Relaxed structures: NaCuC2

Films of NaCuC2 with (110) faces were cut to different thicknesses. Each has the bulk's composition, and bare surfaces. The in-plane lattice was held at the bulk's, and all atoms relaxed.

NaCuC2 (P4/mmm), relaxed in PBEsol:
{"group": "P4/mmm", "cell": {"a": 3.718, "c": 4.905}, "sites": [["C", "2h", 0.5, 0.5, 0.1276], ["Cu", "1d", 0.5, 0.5, 0.5], ["Na", "1a", 0, 0, 0]]}

The (110) surface of NaCuC2 (P4/mmm), 7.9 Å film, relaxed in HSE06:
12
Lattice="4.9566 0 0 0 5.3444 0 0 0 18.2574" pbc="T T F"
C 0.621 0 6.39
Cu 2.478 0 6.39
C 4.336 0 6.39
Na 0 2.672 6.546
Na 0 0 9.129
C 0.62 2.672 9.129
Cu 2.478 2.672 9.129
C 4.337 2.672 9.129
Na 0 2.672 11.712
C 0.621 0 11.867
Cu 2.478 0 11.868
C 4.336 0 11.867

The (110) surface of NaCuC2 (P4/mmm), 7.9 Å film, relaxed in PBEsol:
12
Lattice="4.9048 0 0 0 5.2576 0 0 0 18.2574" pbc="T T F"
C 0.627 0 6.455
Cu 2.452 0 6.486
C 4.278 0 6.455
Na 0 2.629 6.568
Na 0 0 9.129
C 0.626 2.629 9.129
Cu 2.452 2.629 9.129
C 4.279 2.629 9.129
Na 0 2.629 11.689
C 0.627 0 11.803
Cu 2.452 0 11.771
C 4.278 0 11.803

The (110) surface of NaCuC2 (P4/mmm), 7.9 Å film, relaxed in r2SCAN:
12
Lattice="4.9131 0 0 0 5.2681 0 0 0 18.2574" pbc="T T F"
C 0.623 0 6.449
C 4.29 0 6.449
Cu 2.457 0 6.48
Na 0 2.634 6.56
Na 0 0 9.129
C 0.622 2.634 9.129
Cu 2.457 2.634 9.129
C 4.291 2.634 9.129
Na 0 2.634 11.697
C 0.623 0 11.809
Cu 2.457 0 11.777
C 4.29 0 11.809

The (110) surface of NaCuC2 (P4/mmm), 10.5 Å film, relaxed in HSE06:
16
Lattice="4.9566 0 0 0 5.3444 0 0 0 20.8861" pbc="T T F"
C 0.621 0 6.356
Cu 2.478 0 6.355
C 4.336 0 6.356
Na 0 2.672 6.553
Na 0 0 9.051
C 0.62 2.672 9.145
Cu 2.478 2.672 9.148
C 4.337 2.672 9.145
C 0.62 0 11.741
Cu 2.478 0 11.738
C 4.337 0 11.741
Na 0 2.672 11.835
Na 0 0 14.333
C 0.621 2.672 14.53
Cu 2.478 2.672 14.531
C 4.336 2.672 14.53

The (110) surface of NaCuC2 (P4/mmm), 10.5 Å film, relaxed in PBEsol:
16
Lattice="4.9048 0 0 0 5.2576 0 0 0 20.8861" pbc="T T F"
C 0.627 0 6.439
C 4.278 0 6.439
Cu 2.452 0 6.469
Na 0 2.629 6.593
Na 0 0 9.085
C 0.626 2.629 9.163
Cu 2.452 2.629 9.167
C 4.279 2.629 9.163
C 0.626 0 11.723
Cu 2.452 0 11.719
C 4.279 0 11.723
Na 0 2.629 11.801
Na 0 0 14.293
C 0.627 2.629 14.447
Cu 2.452 2.629 14.417
C 4.278 2.629 14.447

The (110) surface of NaCuC2 (P4/mmm), 10.5 Å film, relaxed in r2SCAN:
16
Lattice="4.9131 0 0 0 5.2681 0 0 0 20.8861" pbc="T T F"
C 0.623 0 6.432
C 4.29 0 6.432
Cu 2.457 0 6.462
Na 0 2.634 6.581
Na 0 0 9.084
C 0.622 2.634 9.157
Cu 2.457 2.634 9.161
C 4.291 2.634 9.157
C 0.622 0 11.729
Cu 2.457 0 11.725
C 4.291 0 11.729
Na 0 2.634 11.802
Na 0 0 14.305
Cu 2.457 2.634 14.424
C 0.623 2.634 14.455
C 4.29 2.634 14.455

The (110) surface of NaCuC2 (P4/mmm), 13.1 Å film, relaxed in HSE06:
20
Lattice="4.9566 0 0 0 5.3444 0 0 0 23.5148" pbc="T T F"
C 0.621 0 6.336
Cu 2.478 0 6.336
C 4.336 0 6.336
Na 0 2.672 6.517
Na 0 0 9.045
C 0.62 2.672 9.105
Cu 2.478 2.672 9.106
C 4.337 2.672 9.105
C 0.62 0 11.757
Cu 2.478 0 11.757
C 4.337 0 11.757
Na 0 2.672 11.757
C 0.62 2.672 14.41
Cu 2.478 2.672 14.409
C 4.337 2.672 14.41
Na 0 0 14.469
Na 0 2.672 16.998
C 0.621 0 17.179
Cu 2.478 0 17.179
C 4.336 0 17.179

The (110) surface of NaCuC2 (P4/mmm), 13.1 Å film, relaxed in PBEsol:
20
Lattice="4.9048 0 0 0 5.2576 0 0 0 23.5148" pbc="T T F"
C 0.627 0 6.445
C 4.278 0 6.445
Cu 2.452 0 6.475
Na 0 2.629 6.581
Na 0 0 9.101
C 0.626 2.629 9.147
Cu 2.452 2.629 9.148
C 4.279 2.629 9.147
C 0.626 0 11.757
Cu 2.452 0 11.757
C 4.279 0 11.757
Na 0 2.629 11.757
Na 0 0 14.413
C 0.626 2.629 14.368
Cu 2.452 2.629 14.367
C 4.279 2.629 14.368
Na 0 2.629 16.933
Cu 2.452 0 17.039
C 0.627 0 17.07
C 4.278 0 17.07

The (110) surface of NaCuC2 (P4/mmm), 13.1 Å film, relaxed in r2SCAN:
20
Lattice="4.9131 0 0 0 5.2681 0 0 0 23.5148" pbc="T T F"
C 0.623 0 6.433
C 4.29 0 6.433
Cu 2.457 0 6.464
Na 0 2.634 6.568
Na 0 0 9.097
C 0.622 2.634 9.141
Cu 2.457 2.634 9.142
C 4.291 2.634 9.141
C 0.622 0 11.757
Cu 2.457 0 11.757
C 4.291 0 11.757
Na 0 2.634 11.757
Na 0 0 14.418
C 0.622 2.634 14.374
Cu 2.457 2.634 14.373
C 4.291 2.634 14.374
Na 0 2.634 16.947
C 0.623 0 17.082
Cu 2.457 0 17.051
C 4.29 0 17.082

The (110) surface of NaCuC2 (P4/mmm), 15.8 Å film, relaxed in HSE06:
24
Lattice="4.9566 0 0 0 5.3444 0 0 0 26.1434" pbc="T T F"
C 0.621 0 6.313
Cu 2.478 0 6.312
C 4.336 0 6.313
Na 0 2.672 6.5
Na 0 0 9.018
C 0.62 2.672 9.089
Cu 2.478 2.672 9.091
C 4.337 2.672 9.089
C 0.62 0 11.722
Cu 2.478 0 11.721
C 4.337 0 11.722
Na 0 2.672 11.753
Na 0 0 14.39
C 0.62 2.672 14.421
Cu 2.478 2.672 14.422
C 4.337 2.672 14.421
C 0.62 0 17.054
Cu 2.478 0 17.053
C 4.337 0 17.054
Na 0 2.672 17.126
Na 0 0 19.644
C 0.621 2.672 19.83
Cu 2.478 2.672 19.832
C 4.336 2.672 19.83

The (110) surface of NaCuC2 (P4/mmm), 15.8 Å film, relaxed in PBEsol:
24
Lattice="4.9048 0 0 0 5.2576 0 0 0 26.1434" pbc="T T F"
C 0.627 0 6.437
C 4.278 0 6.437
Cu 2.452 0 6.468
Na 0 2.629 6.581
Na 0 0 9.092
C 0.626 2.629 9.147
Cu 2.452 2.629 9.148
C 4.279 2.629 9.147
C 0.626 0 11.743
Cu 2.452 0 11.742
C 4.279 0 11.743
Na 0 2.629 11.772
Na 0 0 14.372
C 0.626 2.629 14.4
Cu 2.452 2.629 14.402
C 4.279 2.629 14.4
C 0.626 0 16.997
Cu 2.452 0 16.995
C 4.279 0 16.997
Na 0 2.629 17.051
Na 0 0 19.563
C 0.627 2.629 19.706
Cu 2.452 2.629 19.676
C 4.278 2.629 19.706

The (110) surface of NaCuC2 (P4/mmm), 15.8 Å film, relaxed in r2SCAN:
24
Lattice="4.9131 0 0 0 5.2681 0 0 0 26.1434" pbc="T T F"
C 0.623 0 6.428
C 4.29 0 6.428
Cu 2.457 0 6.458
Na 0 2.634 6.568
Na 0 0 9.088
C 0.622 2.634 9.142
Cu 2.457 2.634 9.144
C 4.291 2.634 9.142
C 0.622 0 11.743
Cu 2.457 0 11.741
C 4.291 0 11.743
Na 0 2.634 11.769
Na 0 0 14.374
C 0.622 2.634 14.401
Cu 2.457 2.634 14.402
C 4.291 2.634 14.401
C 0.622 0 17.001
Cu 2.457 0 16.999
C 4.291 0 17.001
Na 0 2.634 17.055
Na 0 0 19.576
C 0.623 2.634 19.715
Cu 2.457 2.634 19.685
C 4.29 2.634 19.715
